Relaxed structures from a DFT study of interstitial H near the interface of Al2O3 on As-terminated In0.5Ga0.5As(001)

They can include metastable forms and reference structures, such as a clean host or a free molecule. Learned potentials proposed many of the starting structures, and made any amorphous part.

A periodic cell (Al58As56Ga24H5In24O81, charge +1), relaxed in r2SCAN:
248
Lattice="11.849 0 0 0 11.7451 0 -0.5169 -0.4714 31.2563" pbc="T T T"
As 0.883 0.686 0.24
As 7.935 2.05 0.249
As 4.197 4.693 0.241
As 10.625 4.772 0.33
As 0.648 6.463 0.333
As 8.08 7.75 0.279
H 5.318 5.691 0.481
As 3.408 9.277 0.631
As 9.604 9.682 0.653
In 11.775 2.734 1.573
In 5.723 8.697 1.616
Ga 2.601 11.4 1.627
In 5.689 2.909 1.734
Ga 8.512 -0.022 1.768
Ga 2.583 5.701 1.835
Ga 9.008 5.878 1.828
In 11.714 8.513 1.836
As 4.072 1.25 3.016
As 10.071 1.359 3.123
As 7.386 4.381 3.117
As 4.14 7.14 3.196
As 7.234 10.147 3.216
As 1.403 4.108 3.272
As 1.353 10.066 3.311
As 10.124 7.241 3.481
Ga 8.681 2.805 4.596
Ga 2.821 2.7 4.664
In 5.702 5.682 4.695
Ga 2.787 8.603 4.693
In 5.634 11.636 4.659
In 11.57 11.582 4.677
In 11.703 5.615 4.775
Ga 8.645 8.708 4.758
As 1.404 1.268 6.124
As 7.307 1.336 6.087
As 4.149 4.168 6.162
As 10.014 4.204 6.17
As 1.432 7.151 6.178
As 7.272 7.199 6.16
As 4.108 10.12 6.154
As 10.019 10.143 6.204
In 11.666 2.75 7.608
Ga 2.78 5.671 7.608
Ga 8.66 5.728 7.607
In 11.651 8.631 7.628
Ga 2.747 11.565 7.63
Ga 8.653 11.628 7.607
In 5.749 2.746 7.656
In 5.708 8.675 7.654
As 4.128 1.279 9.11
As 10.045 1.305 9.073
As 1.397 4.243 9.08
As 7.313 4.271 9.103
As 4.116 7.151 9.074
As 10.025 7.18 9.095
As 1.394 10.106 9.106
As 7.318 10.16 9.097
Ga 2.768 2.783 10.54
Ga 8.71 2.801 10.522
Ga 2.756 8.599 10.546
In 5.739 -0.154 10.616
In 11.641 -0.153 10.555
In 5.69 5.717 10.585
In 11.614 5.685 10.553
Ga 8.68 8.689 10.564
As 1.373 1.363 11.999
As 7.353 1.393 12.025
As 1.352 7.154 12.016
As 7.29 7.212 12.017
As 4.161 10.031 12.005
As 4.11 4.226 12.07
As 10.062 4.189 12.056
As 10.066 10.145 12.053
Ga 2.777 -0.171 13.315
Ga 8.65 5.702 13.404
Ga 8.75 -0.032 13.478
Ga 2.663 5.662 13.493
In -0.193 8.646 13.521
In -0.172 2.778 13.605
In 5.784 2.83 13.563
In 5.737 8.626 13.607
As 4.124 1.239 14.802
As 1.418 10.245 14.845
As 9.96 7.128 14.88
As 7.405 10.263 14.893
As 3.993 7.105 14.959
As 10.122 1.325 15.147
As 7.312 4.413 15.063
As 1.381 4.238 15.152
Ga 8.78 8.777 16.313
Ga 2.839 8.853 16.301
In 5.621 -0.211 16.366
Ga 2.766 2.514 16.42
Ga 8.696 2.915 16.449
In 11.522 5.782 16.487
In -0.105 -0.237 16.638
In 5.521 5.713 16.588
As 0.739 7.97 17.524
As 6.577 7.977 17.507
H 8.418 0.324 17.746
As 2.1 0.597 17.818
As 7.316 1.367 17.761
As 4.552 3.496 17.784
As 10.623 9.456 17.945
As 4.671 9.61 17.892
As 9.992 4.519 18.266
H 1.054 7.662 18.975
Al 2.996 3.988 19.434
O 9.62 -0.206 19.757
O 1.404 4.706 19.781
O 6.892 5.896 19.808
Al -0.181 3.811 19.913
Al 6.936 7.866 19.885
O -0.007 2.026 20.016
Al 8.643 5.72 19.965
Al 1.564 1.113 20.098
Al 7.47 1.777 20.173
O 6.951 9.64 20.177
O 4.51 0.407 20.325
O 8.768 7.499 20.408
Al 10.403 1.093 20.51
O 9.134 2.372 20.544
Al 8.334 10.701 20.506
O 3.823 5.188 20.57
Al 5.619 10.857 20.566
Al 4.507 2.03 20.726
O 2.727 2.561 20.704
O 6.118 2.842 20.71
O 7.124 0.199 20.929
Al 5.494 5.755 20.855
Al 2.138 5.874 21.033
O 5.485 7.525 21.061
O 1.14 -0.046 21.316
O 2.657 7.58 21.326
O 8.741 4.988 21.611
O 0.391 6.429 21.612
Al 9.847 8.278 21.638
O 11.162 3.926 21.67
O -0.305 8.953 21.803
Al 4.188 8.347 21.944
O 9.126 9.899 21.881
Al 9.328 3.359 22.035
O 4.739 10.066 21.985
Al 1.116 7.944 22.246
O 10.503 0.775 22.295
O 6.242 5.166 22.41
Al 0.617 10.476 22.375
O 4.421 2.697 22.498
Al 6.183 3.362 22.461
O 2.016 4.848 22.552
O 7.795 2.59 22.671
Al 2.715 3.237 22.682
Al 0.198 5.066 22.718
Al 7.927 5.944 22.907
O 9.348 7.174 22.982
O 1.886 9.453 23.028
Al 9.729 10.891 23.213
Al 11.42 1.904 23.327
O 1.242 2.505 23.312
Al 4.801 11.008 23.547
O 5.892 0.765 23.723
O 10.078 3.016 23.704
O 4.132 7.762 23.663
O 11.394 10.758 23.834
H 2.014 6.443 23.903
O 1.466 7.24 23.904
O 8.46 0.04 24.016
Al 7.47 1.499 24.018
O 3.527 0.531 24.107
O 7.125 7.136 24.183
O 6.098 3.173 24.314
Al 4.637 1.952 24.411
O 8.293 4.904 24.398
O 6.123 10.026 24.363
O -0.368 5.12 24.475
Al 2.616 8.637 24.493
O 9.073 9.466 24.527
O 3.216 3.312 24.632
Al 8.861 7.742 24.601
Al 5.432 7.234 24.73
O 3.767 9.993 24.841
Al 9.89 4.282 24.93
Al 7.712 10.45 24.942
O 0.008 1.438 24.999
Al 6.668 4.631 25.108
Al 1.573 2.39 25.195
O 5.13 5.532 25.238
Al -0.126 -0.242 25.398
Al 3.021 -0.281 25.67
O 7.908 1.682 25.812
Al 3.672 4.615 25.813
Al 0.705 5.355 25.923
O 2.418 5.818 25.877
O 1.35 10.765 25.938
O 9.61 7.025 25.966
Al 5.319 9.858 25.988
O 4.97 1.902 26.233
O 2.104 8.418 26.191
O 2.468 1.316 26.285
O 5.296 8.094 26.288
O 0.962 3.635 26.377
O 10.36 0.095 26.515
O 9.837 3.483 26.498
Al 9.518 1.698 26.642
O 7.12 10.221 26.585
Al 6.557 2.312 26.776
O 6.782 4.087 26.751
O 4.395 11.087 26.897
O 0.418 6.439 27.313
O 11.107 9.268 27.315
Al 1.106 9.559 27.32
O 3.605 3.806 27.407
Al 2.206 7.063 27.363
Al 10.107 7.802 27.437
Al 3.561 1.995 27.525
Al 5.182 7.585 28.021
Al 10.668 10.886 28.03
Al 1.095 3.478 28.202
O 3.801 6.475 28.161
O 8.509 8.403 28.249
Al 7.72 9.99 28.238
Al 6.723 4.838 28.344
O 9.4 1.906 28.418
O 6.922 1.995 28.432
Al 9.664 3.689 28.443
O 6.582 6.586 28.414
O 0.523 11.096 28.389
O 1.857 8.469 28.574
O 1.913 1.997 28.661
O 11.341 4.092 28.673
O 9.062 11.082 28.718
Al 4.776 11.197 28.665
O 8.403 4.88 28.811
O 4.726 9.112 28.777
O 4.505 1.31 28.892
O 1.795 4.963 28.891
O 10.238 6.731 28.856
Al 3.613 4.818 28.978
O 6.57 11.111 29.01
Al -0.013 5.814 29.07
Al 8.005 0.775 29.244
O 5.423 4.073 29.22
Al 8.395 6.788 29.206
O 3.042 11.009 29.26
Al 1.602 0.37 29.432
Al 3.097 9.244 29.603
Al 5.696 2.336 29.729
H 9.494 9.431 30.475

A periodic cell (Al58As56Ga24H5In24O81, charge +1), relaxed in r2SCAN:
248
Lattice="11.849 0 0 0 11.7451 0 -0.5169 -0.4714 31.2563" pbc="T T T"
As 0.873 0.679 0.235
As 7.965 2.09 0.225
As 4.149 4.702 0.221
As 8.12 7.759 0.224
As 10.65 4.81 0.365
H 5.258 5.722 0.427
As 0.669 6.488 0.493
As 3.461 9.316 0.629
As 9.616 9.706 0.625
In 11.793 2.736 1.56
In 5.785 8.714 1.569
Ga 2.631 11.435 1.601
Ga 8.536 0.005 1.745
In 5.728 2.914 1.7
Ga 9.003 5.924 1.821
Ga 2.622 5.702 1.911
In 11.689 8.596 1.892
As 4.094 1.278 3.005
As 10.084 1.38 3.121
As 7.393 4.408 3.106
As 4.185 7.176 3.193
As 7.262 10.166 3.202
As 1.412 4.096 3.292
As 1.394 10.111 3.316
As 10.123 7.259 3.497
Ga 8.69 2.824 4.587
In 5.654 11.649 4.64
Ga 2.845 2.704 4.675
In 5.72 5.7 4.698
Ga 2.811 8.622 4.691
In 11.588 11.605 4.678
In 11.715 5.629 4.774
Ga 8.652 8.731 4.766
As 1.424 1.278 6.135
As 7.321 1.347 6.081
As 4.169 4.182 6.165
As 10.026 4.217 6.168
As 1.451 7.165 6.172
As 7.288 7.212 6.169
As 4.132 10.137 6.152
As 10.039 10.16 6.205
Ga 8.67 -0.104 7.604
In 11.679 2.763 7.607
Ga 2.795 5.681 7.605
Ga 8.676 5.738 7.611
In 11.668 8.64 7.624
Ga 2.765 11.571 7.634
In 5.765 2.753 7.654
In 5.722 8.687 7.657
As 4.146 1.286 9.113
As 10.061 1.314 9.073
As 1.413 4.251 9.08
As 7.33 4.274 9.105
As 4.131 7.157 9.075
As 10.045 7.188 9.097
As 1.411 10.109 9.109
As 7.337 10.169 9.097
Ga 2.782 2.787 10.541
Ga 8.725 2.803 10.525
Ga 2.77 8.598 10.549
In 5.756 -0.151 10.617
In 11.655 -0.149 10.554
In 5.703 5.718 10.584
In 11.629 5.688 10.555
Ga 8.695 8.693 10.564
As 1.389 1.363 12.001
As 7.371 1.391 12.03
As 1.371 7.15 12.02
As 7.304 7.21 12.016
As 4.179 10.028 12.004
As 4.125 4.227 12.074
As 10.077 4.191 12.058
As 10.083 10.147 12.055
Ga 2.792 -0.177 13.312
Ga 8.661 5.699 13.407
Ga 8.763 -0.038 13.484
Ga 2.679 5.658 13.503
In -0.18 8.639 13.517
In -0.158 2.778 13.605
In 5.797 2.825 13.563
In 5.747 8.615 13.606
As 4.141 1.228 14.8
As 1.439 10.228 14.84
As 9.974 7.124 14.88
As 7.418 10.245 14.894
As 4.008 7.098 14.975
As 10.138 1.323 15.147
As 7.322 4.407 15.067
As 1.396 4.229 15.161
Ga 2.847 8.842 16.319
Ga 8.793 8.764 16.318
In 5.631 -0.233 16.363
Ga 2.779 2.491 16.421
Ga 8.708 2.911 16.452
In 11.536 5.781 16.486
In -0.086 -0.25 16.619
In 5.532 5.697 16.602
As 0.745 7.968 17.54
As 6.599 7.953 17.54
H 8.44 0.295 17.735
As 7.334 1.336 17.748
As 2.13 0.553 17.802
As 4.561 3.469 17.791
As 10.629 9.457 17.941
As 4.695 9.594 17.913
As 9.987 4.53 18.258
H 1.053 7.662 18.992
Al 2.996 3.958 19.438
O 9.622 -0.238 19.828
O 1.404 4.679 19.766
O -0.008 1.999 19.917
Al -0.178 3.786 19.874
O 6.895 5.882 19.866
Al 6.93 7.82 19.928
Al 8.656 5.706 19.991
Al 1.547 1.063 20.071
Al 7.459 1.74 20.156
O 6.947 9.586 20.229
O 4.494 0.349 20.323
Al 10.389 1.136 20.445
O 9.102 2.383 20.499
O 8.772 7.485 20.468
Al 8.319 10.654 20.528
O 3.821 5.156 20.572
Al 5.603 10.805 20.565
Al 4.501 1.979 20.696
O 2.722 2.507 20.686
O 6.113 2.8 20.692
O 7.107 0.16 20.923
Al 5.478 5.717 20.892
Al 2.13 5.824 21.061
O 5.459 7.49 21.111
O 1.061 -0.097 21.271
O 2.623 7.515 21.401
O 11.166 3.823 21.633
O 8.738 4.93 21.614
O 0.398 6.369 21.64
Al 9.834 8.266 21.733
O -0.301 8.894 21.861
Al 4.122 8.317 21.957
O 9.123 9.912 21.952
O 4.74 10.026 22.014
Al 9.313 3.3 22.06
O 10.438 0.943 22.27
O 6.22 5.081 22.438
Al 1.083 7.859 22.377
Al 0.665 10.406 22.367
O 4.439 2.577 22.482
Al 6.184 3.267 22.456
O 2.019 4.739 22.519
O 7.789 2.453 22.663
Al 2.718 3.132 22.678
Al 0.21 4.962 22.666
Al 7.913 5.866 22.901
O 9.291 7.13 23.026
O 1.972 9.429 23.025
Al 9.783 11.155 23.015
O 1.228 2.404 23.28
Al 11.375 2.009 23.365
Al 4.75 10.95 23.573
O 10.064 3.133 23.747
O 4.161 7.743 23.694
O 11.358 10.809 23.744
O 5.895 0.59 23.919
O 8.468 -0.067 24.031
O 3.491 0.485 24.101
Al 7.458 1.43 24.075
O 1.255 7.361 24.083
O 7.084 7.002 24.24
O 6.107 3.071 24.308
O 8.227 4.85 24.375
O -0.346 5.185 24.352
O 6.171 9.725 24.354
Al 4.615 1.898 24.462
H 4.449 5.85 24.501
O 3.195 3.182 24.575
Al 5.68 7.975 24.568
Al 2.599 8.582 24.569
Al 8.843 7.537 24.708
O 9.023 9.21 24.89
O 3.834 9.978 24.892
O -0.067 1.448 25.021
Al 9.905 4.491 25.006
Al 6.544 4.658 25.022
Al 7.764 10.333 24.977
Al 1.548 2.319 25.168
O 4.85 5.291 25.188
Al 0.809 6.182 25.315
Al -0.174 -0.266 25.357
Al 2.976 -0.306 25.68
O 7.911 1.691 25.818
Al 3.236 4.422 25.895
O 2.456 5.948 25.928
O 9.671 6.606 25.925
O 1.31 10.711 25.858
O 1.252 3.69 26.234
Al 5.299 9.953 26.162
O 2.431 1.265 26.303
O 4.911 1.959 26.286
O 5.386 8.166 26.311
O 2.267 8.458 26.323
O 10.307 0.049 26.466
O 9.88 3.494 26.477
Al 9.542 1.704 26.604
O 7.035 10.413 26.584
Al 6.536 2.373 26.739
O 6.707 4.158 26.689
O 0.307 6.743 26.912
O 4.322 11.172 26.952
Al 10.556 7.495 27.23
O 11.114 9.207 27.223
Al 1.105 9.53 27.319
Al 2.158 6.983 27.493
Al 3.487 1.963 27.59
O 3.469 3.794 27.558
Al 1.174 3.643 28.015
Al 5.208 7.619 28.018
Al 10.607 10.791 27.95
O 3.849 6.523 28.239
O 8.422 8.448 28.218
Al 7.684 10.024 28.23
Al 9.712 3.715 28.336
Al 6.75 4.866 28.308
O 0.459 11.079 28.337
O 9.394 1.935 28.379
O 6.9 2.044 28.4
O 6.595 6.602 28.404
O 1.825 2.067 28.638
O -0.452 4.099 28.649
O 8.455 4.917 28.72
O 1.697 5.317 28.702
O 1.762 8.44 28.65
O 4.688 9.166 28.739
O 9.038 11.108 28.689
Al 4.731 11.239 28.729
O 10.333 6.742 28.832
O 4.467 1.339 28.963
Al 3.657 4.901 29.018
O 6.535 11.15 29.028
Al 8.429 6.873 29.076
Al 8.008 0.822 29.193
O 5.446 4.123 29.219
O 2.961 11.033 29.243
Al 1.504 0.409 29.376
Al -0.074 5.729 29.352
Al 3.046 9.259 29.584
Al 5.7 2.382 29.712
H 9.543 9.442 30.456

A periodic cell (Al58As56Ga24H5In24O81, charge +1), relaxed in HSE06:
248
Lattice="11.849 0 0 0 11.7451 0 -0.5169 -0.4714 31.2563" pbc="T T T"
As 0.879 0.684 0.237
As 7.941 2.056 0.248
As 4.215 4.707 0.24
As 10.631 4.77 0.318
As 0.64 6.461 0.326
As 8.079 7.753 0.289
H 5.333 5.707 0.485
As 3.395 9.265 0.629
As 9.596 9.674 0.657
In 11.78 2.736 1.565
In 5.714 8.709 1.61
Ga 2.604 11.404 1.619
In 5.679 2.912 1.729
Ga 8.513 -0.02 1.765
Ga 2.585 5.709 1.823
Ga 9.009 5.872 1.82
In 11.71 8.512 1.826
As 4.075 1.251 3.014
As 10.077 1.363 3.115
As 7.381 4.376 3.107
As 4.144 7.146 3.186
As 7.228 10.152 3.208
As 1.399 4.117 3.261
As 1.348 10.066 3.298
As 10.128 7.24 3.471
Ga 8.682 2.806 4.591
Ga 2.817 2.705 4.659
In 5.703 5.686 4.684
Ga 2.784 8.606 4.687
Ga 8.643 8.71 4.75
In 5.634 11.638 4.657
In 11.573 11.582 4.668
In 11.704 5.62 4.769
As 1.397 1.272 6.119
As 7.303 1.339 6.084
As 4.109 10.124 6.15
As 4.153 4.175 6.153
As 10.019 4.209 6.164
As 1.426 7.157 6.175
As 7.267 7.201 6.153
As 10.023 10.147 6.196
Ga 8.654 -0.114 7.603
In 5.747 2.753 7.649
In 11.664 2.755 7.605
Ga 2.78 5.676 7.604
Ga 8.66 5.733 7.604
In 11.649 8.637 7.625
In 5.707 8.678 7.648
Ga 2.745 11.572 7.627
As 4.132 1.287 9.106
As 10.048 1.31 9.071
As 1.391 4.248 9.077
As 7.308 4.276 9.099
As 4.12 7.157 9.072
As 10.029 7.186 9.093
As 1.387 10.112 9.104
As 7.314 10.163 9.093
Ga 2.768 2.791 10.54
Ga 8.708 2.805 10.521
Ga 2.755 8.606 10.545
In 5.739 -0.148 10.611
In 11.64 -0.148 10.556
In 5.689 5.723 10.583
In 11.615 5.692 10.551
Ga 8.679 8.694 10.564
As 1.368 1.37 12
As 7.347 1.396 12.026
As 1.348 7.161 12.017
As 7.283 7.218 12.017
As 4.166 10.04 12.003
As 4.115 4.233 12.07
As 10.065 4.197 12.053
As 10.069 10.151 12.055
Ga 2.78 -0.161 13.315
Ga 8.646 5.707 13.404
Ga 8.748 -0.027 13.482
Ga 2.665 5.67 13.496
In -0.193 8.652 13.522
In -0.174 2.787 13.604
In 5.783 2.834 13.563
In 5.735 8.633 13.605
As 4.125 1.25 14.809
As 1.419 10.249 14.843
As 9.962 7.135 14.88
As 7.394 10.268 14.896
As 3.998 7.117 14.963
As 10.125 1.334 15.147
As 7.305 4.418 15.065
As 1.371 4.249 15.153
Ga 8.778 8.783 16.307
Ga 2.839 8.863 16.307
In 5.617 -0.201 16.37
Ga 2.76 2.53 16.423
Ga 8.698 2.925 16.455
In 11.518 5.793 16.489
In -0.096 -0.225 16.625
In 5.517 5.719 16.587
As 0.724 7.988 17.512
As 6.569 7.984 17.508
H 8.423 0.326 17.742
As 2.111 0.593 17.813
As 7.318 1.367 17.76
As 4.561 3.499 17.783
As 10.624 9.476 17.923
As 4.682 9.614 17.89
As 10.001 4.519 18.27
H 1.035 7.679 18.963
Al 3.005 3.978 19.445
O 9.611 -0.2 19.762
O 1.414 4.694 19.791
O 6.898 5.901 19.817
Al -0.173 3.802 19.923
Al 6.935 7.864 19.888
O -0.006 2.017 20.018
Al 8.648 5.724 19.973
Al 1.561 1.097 20.098
Al 7.472 1.77 20.175
O 6.952 9.637 20.187
O 4.508 0.393 20.334
O 8.773 7.501 20.409
Al 10.401 1.092 20.517
O 9.133 2.372 20.548
Al 8.331 10.702 20.509
O 3.83 5.181 20.579
Al 5.619 10.849 20.573
Al 4.511 2.012 20.74
O 2.737 2.549 20.714
O 6.115 2.828 20.716
O 7.119 0.194 20.927
Al 5.499 5.752 20.86
Al 2.146 5.863 21.043
O 5.484 7.52 21.067
O 1.123 -0.062 21.312
O 2.66 7.571 21.331
O 8.749 4.986 21.617
O 0.404 6.411 21.622
Al 9.837 8.28 21.646
O 11.171 3.914 21.677
O -0.31 8.932 21.811
O 9.132 9.906 21.88
Al 9.331 3.354 22.038
Al 4.188 8.341 21.951
O 4.74 10.059 21.993
Al 1.117 7.93 22.25
O 10.502 0.777 22.3
O 6.25 5.155 22.411
Al 0.604 10.462 22.373
O 4.428 2.684 22.506
Al 6.187 3.352 22.463
O 2.029 4.839 22.559
O 7.797 2.585 22.674
Al 2.723 3.228 22.681
Al 0.214 5.047 22.726
Al 7.93 5.934 22.913
O 9.327 7.178 22.984
O 1.875 9.442 23.027
Al 9.721 10.891 23.221
Al 11.426 1.906 23.322
O 1.247 2.509 23.311
Al 4.799 11.001 23.556
O 5.894 0.758 23.735
O 10.082 3.012 23.704
O 4.131 7.761 23.668
O 11.387 10.755 23.836
H 2.027 6.438 23.894
O 1.475 7.227 23.903
O 8.454 0.039 24.023
Al 7.467 1.501 24.025
O 3.533 0.522 24.113
O 7.117 7.115 24.195
O 6.107 3.165 24.318
Al 4.641 1.944 24.417
O 8.301 4.899 24.402
O 6.113 10.019 24.372
O -0.361 5.109 24.482
Al 2.609 8.631 24.492
O 9.053 9.466 24.517
O 3.221 3.304 24.632
Al 8.846 7.743 24.601
Al 5.425 7.225 24.736
O 3.76 9.986 24.846
Al 9.896 4.271 24.931
Al 7.699 10.452 24.942
O 0.024 1.432 24.986
Al 6.67 4.633 25.102
Al 1.583 2.385 25.191
O 5.127 5.522 25.235
Al -0.122 -0.239 25.396
Al 3.022 -0.286 25.673
O 7.909 1.683 25.816
Al 3.672 4.606 25.814
Al 0.717 5.345 25.927
O 2.426 5.813 25.879
O 1.349 10.764 25.941
O 9.601 7.05 25.969
Al 5.313 9.849 25.993
O 4.971 1.905 26.235
O 2.084 8.411 26.184
O 2.474 1.312 26.282
O 5.29 8.085 26.293
O 0.974 3.627 26.375
O 10.373 0.113 26.52
O 9.839 3.479 26.5
O 7.115 10.212 26.584
Al 9.512 1.703 26.653
O 6.781 4.094 26.748
Al 6.557 2.321 26.772
O 4.396 11.083 26.896
O 0.433 6.424 27.318
O 11.1 9.274 27.32
Al 1.099 9.555 27.318
O 3.604 3.801 27.408
Al 2.207 7.063 27.359
Al 10.087 7.816 27.442
Al 3.561 1.993 27.524
Al 5.178 7.58 28.026
Al 10.671 10.894 28.028
Al 1.104 3.474 28.199
O 3.796 6.472 28.165
Al 7.718 9.996 28.235
Al 6.723 4.837 28.343
O 8.502 8.408 28.261
O 9.397 1.911 28.425
O 6.923 1.996 28.425
O 6.577 6.584 28.422
O 0.524 11.09 28.392
Al 9.666 3.691 28.458
O 1.866 8.475 28.564
O 1.916 1.989 28.656
O 11.346 4.086 28.664
O 9.061 11.087 28.707
Al 4.778 11.198 28.66
O 8.4 4.881 28.812
O 10.234 6.73 28.845
O 4.729 9.108 28.777
O 4.508 1.308 28.889
O 1.798 4.947 28.903
Al 3.611 4.814 28.976
O 6.571 11.113 29.008
Al -0.015 5.807 29.063
Al 8.003 0.778 29.241
O 5.425 4.069 29.216
Al 8.394 6.787 29.211
O 3.05 11.009 29.264
Al 1.606 0.366 29.432
Al 3.1 9.245 29.599
Al 5.7 2.334 29.72
H 9.466 9.435 30.476

A periodic cell (Al58As56Ga24H5In24O81, charge -1), relaxed in HSE06:
248
Lattice="11.849 0 0 0 11.7451 0 -0.5169 -0.4714 31.2563" pbc="T T T"
As 0.937 0.75 0.24
As 7.953 2.113 0.185
As 4.178 4.739 0.202
As 8.126 7.754 0.282
As 10.674 4.86 0.405
H 5.275 5.775 0.385
As 0.684 6.522 0.492
As 9.607 9.706 0.647
As 3.476 9.363 0.651
In -0.023 2.781 1.565
In 5.808 8.744 1.561
Ga 2.675 11.495 1.609
Ga 8.537 0.035 1.72
In 5.746 2.963 1.653
Ga 2.648 5.741 1.889
Ga 9.025 5.951 1.872
In 11.711 8.629 1.88
As 4.142 1.331 3.011
As 10.1 1.409 3.101
As 7.401 4.424 3.112
As 4.21 7.211 3.183
As 7.272 10.203 3.203
As 1.439 4.142 3.294
As 1.41 10.152 3.303
As 10.165 7.306 3.517
In 5.68 -0.06 4.645
Ga 8.709 2.846 4.584
Ga 2.87 2.745 4.676
In 5.737 5.735 4.693
Ga 2.826 8.658 4.68
In 11.603 11.639 4.665
In 11.744 5.664 4.782
Ga 8.672 8.774 4.769
As 1.437 1.312 6.127
As 7.341 1.379 6.091
As 4.154 10.171 6.149
As 4.196 4.221 6.169
As 10.052 4.245 6.164
As 1.473 7.203 6.178
As 7.305 7.245 6.166
As 10.065 10.201 6.208
Ga 8.692 -0.071 7.617
In 11.698 2.793 7.611
Ga 2.818 5.716 7.616
Ga 8.698 5.768 7.613
In 11.688 8.676 7.628
Ga 2.781 11.605 7.633
In 5.785 2.79 7.66
In 5.74 8.718 7.658
As 4.169 1.319 9.111
As 10.088 1.346 9.083
As 1.427 4.283 9.082
As 7.347 4.308 9.109
As 4.159 7.191 9.083
As 10.071 7.217 9.097
As 1.426 10.143 9.111
As 7.354 10.196 9.101
Ga 8.741 2.832 10.54
In -0.175 -0.123 10.571
In 5.777 -0.117 10.621
Ga 2.8 2.819 10.551
In 11.651 5.721 10.567
In 5.726 5.751 10.6
Ga 2.789 8.634 10.56
Ga 8.716 8.718 10.577
As 1.403 1.394 12.008
As 7.384 1.417 12.039
As 1.385 7.186 12.027
As 7.324 7.239 12.029
As 4.211 10.06 12.002
As 10.097 4.226 12.061
As 4.152 4.254 12.076
As 10.105 10.169 12.064
Ga 2.821 -0.147 13.319
Ga 8.677 5.721 13.438
Ga 8.776 -0.021 13.506
Ga 2.706 5.694 13.513
In -0.167 8.663 13.548
In -0.154 2.803 13.617
In 5.815 2.854 13.586
In 5.776 8.658 13.624
As 4.162 1.255 14.81
As 1.47 10.253 14.836
As 9.983 7.158 14.907
As 7.425 10.276 14.923
As 4.052 7.135 14.968
As 10.143 1.346 15.15
As 1.395 4.271 15.141
As 7.329 4.429 15.084
Ga 2.893 8.872 16.323
In 5.644 -0.189 16.403
Ga 2.801 2.562 16.413
Ga 8.767 8.774 16.378
Ga 8.719 2.932 16.494
In 11.536 5.792 16.509
In -0.06 -0.22 16.605
In 5.571 5.776 16.636
As 0.767 7.992 17.502
As 6.647 7.976 17.672
H 8.435 0.331 17.761
As 2.14 0.61 17.78
As 7.329 1.37 17.791
As 4.57 3.549 17.758
As 10.679 9.499 17.919
As 4.742 9.604 17.905
As 9.999 4.466 18.219
H 1.086 7.708 18.955
Al 2.982 3.912 19.449
O 9.572 -0.285 19.776
O 1.371 4.615 19.754
Al -0.192 3.691 19.872
Al 8.648 5.704 19.938
O 6.874 5.881 19.863
O -0.028 1.907 19.977
Al 1.558 1.022 20.089
Al 7.446 1.714 20.24
Al 6.947 7.768 20.194
O 4.493 0.309 20.343
O 8.984 7.439 20.285
O 6.933 9.556 20.3
Al 10.375 1.006 20.53
O 9.123 2.302 20.536
O 3.765 5.108 20.575
Al 8.317 10.623 20.575
Al 5.598 10.766 20.632
O 2.732 2.462 20.668
O 6.057 2.749 20.723
Al 4.476 1.913 20.805
Al 5.417 5.729 20.87
O 5.207 7.483 20.933
O 7.098 0.126 20.956
Al 2.083 5.802 21.046
O 1.146 -0.163 21.282
O 2.551 7.482 21.423
O 11.125 3.828 21.593
O 8.721 4.939 21.553
O 0.336 6.358 21.613
Al 9.875 8.171 21.662
O -0.3 8.875 21.849
H 7.257 7.322 21.923
O 9.143 9.804 21.904
Al 9.296 3.328 22.016
Al 4.055 8.297 21.996
O 4.693 10.005 22.032
O 10.505 0.686 22.297
O 6.15 5.088 22.404
Al 1.043 7.814 22.413
Al 0.638 10.372 22.372
O 4.388 2.613 22.527
Al 6.155 3.314 22.474
O 1.942 4.73 22.505
O 7.763 2.502 22.62
Al 0.147 4.96 22.635
Al 2.687 3.175 22.738
Al 7.863 6.019 22.76
O 9.378 7.129 23.044
O 1.919 9.367 23.043
Al 11.39 1.825 23.327
O 1.225 2.382 23.306
Al 9.723 10.746 23.268
Al 4.769 10.954 23.586
O 10.074 2.967 23.66
O 4.072 7.716 23.719
O 5.882 0.725 23.77
O 11.405 10.685 23.848
O 8.451 -0.049 24.016
Al 7.479 1.431 23.992
O 3.53 0.502 24.125
O 1.204 7.273 24.115
O 6.112 3.17 24.327
O 8.323 4.857 24.252
O 11.435 5.133 24.328
Al 4.629 1.941 24.426
O 7.068 6.934 24.42
O 6.096 9.969 24.38
O 3.187 3.287 24.609
Al 2.557 8.549 24.565
O 9.019 9.365 24.563
Al 8.815 7.621 24.653
Al 9.908 4.296 24.846
Al 5.342 7.18 24.81
O 3.736 9.96 24.866
O -0.058 1.398 25.018
Al 6.682 4.762 24.992
Al 7.681 10.384 24.964
Al 1.51 2.385 25.201
O 5.042 5.475 25.245
Al 0.793 6.048 25.344
Al -0.137 -0.29 25.401
Al 3.006 -0.297 25.673
O 7.913 1.672 25.763
Al 3.57 4.601 25.794
O 2.455 5.893 25.962
O 9.584 6.921 26.009
Al 5.283 9.839 26.001
O 1.343 10.748 25.961
O 4.928 1.995 26.25
O 0.979 3.681 26.238
O 2.445 1.302 26.279
O 5.263 8.089 26.338
O 2.2 8.433 26.322
O 9.846 3.466 26.409
O 10.315 0.031 26.481
Al 9.535 1.673 26.557
Al 6.562 2.422 26.646
O 7.074 10.226 26.602
O 6.837 4.183 26.664
O 0.299 6.684 26.947
O 4.395 11.116 26.881
Al 10.596 7.534 27.267
O 11.139 9.237 27.283
O 3.486 3.851 27.447
Al 1.127 9.552 27.351
Al 3.5 2.035 27.516
Al 2.143 6.987 27.473
Al 1.108 3.649 27.974
Al 10.614 10.819 27.986
Al 5.191 7.623 28.066
Al 9.682 3.724 28.244
O 9.378 1.944 28.329
O 6.897 2.061 28.324
Al 6.757 4.871 28.282
O 3.819 6.532 28.268
Al 7.673 10.026 28.261
O 6.583 6.6 28.438
O 8.393 8.481 28.414
O 0.449 11.119 28.396
O 1.844 2.121 28.616
Al 4.745 11.239 28.637
O 11.34 4.102 28.659
O 8.457 4.92 28.735
O 1.683 5.262 28.728
O 1.784 8.456 28.666
O 9.033 11.129 28.7
O 4.707 9.168 28.801
O 4.453 1.35 28.888
O 10.335 6.761 28.862
Al 3.611 4.886 28.961
O 6.539 11.204 28.995
Al 7.988 0.842 29.128
Al 8.431 6.864 29.1
O 5.431 4.114 29.165
O 2.977 11.05 29.196
Al 1.545 0.459 29.348
Al -0.09 5.72 29.335
Al 5.695 2.375 29.618
Al 3.063 9.289 29.592
H 9.5 9.434 30.47
